Relaxed surfaces of SmOI (P4/nmm)

Miller indices refer to the conventional cell with roughly a = 4.0 Å, c = 9.4 Å. A slab's termination, or an adsorbate's site, needn't be the most stable one. Unless it was free, the lattice is the bulk crystal's, which may come from another functional.

A (001) slab (4 I, 4 O and 4 Sm atoms), relaxed in r2SCAN+rVV10:
12
Lattice="3.9689 0 0 0 3.9689 0 0 0 30.3457" pbc="T T F"
I 2.977 2.977 7.464
Sm 0.992 0.992 9.363
O 2.977 0.992 10.515
O 0.992 2.977 10.515
Sm 2.977 2.977 11.667
I 0.992 0.992 13.561
I 2.977 2.977 16.785
Sm 0.992 0.992 18.679
O 2.977 0.992 19.83
O 0.992 2.977 19.83
Sm 2.977 2.977 20.983
I 0.992 0.992 22.882

A (001) slab (6 I, 6 O and 6 Sm atoms), relaxed in r2SCAN+rVV10 with the first 6 atoms held:
18
Lattice="3.9689 0 0 0 3.9689 0 0 0 39.251" pbc="T T F"
I 2.977 2.977 16.635
Sm 0.992 0.992 18.489
O 2.977 0.992 19.626
O 0.992 2.977 19.626
Sm 2.977 2.977 20.762
I 0.992 0.992 22.616
I 2.977 2.977 7.346
Sm 0.992 0.992 9.245
O 2.977 0.992 10.397
O 0.992 2.977 10.397
Sm 2.977 2.977 11.549
I 0.992 0.992 13.438
I 2.977 2.977 25.813
Sm 0.992 0.992 27.702
O 2.977 0.992 28.854
O 0.992 2.977 28.854
Sm 2.977 2.977 30.006
I 0.992 0.992 31.905
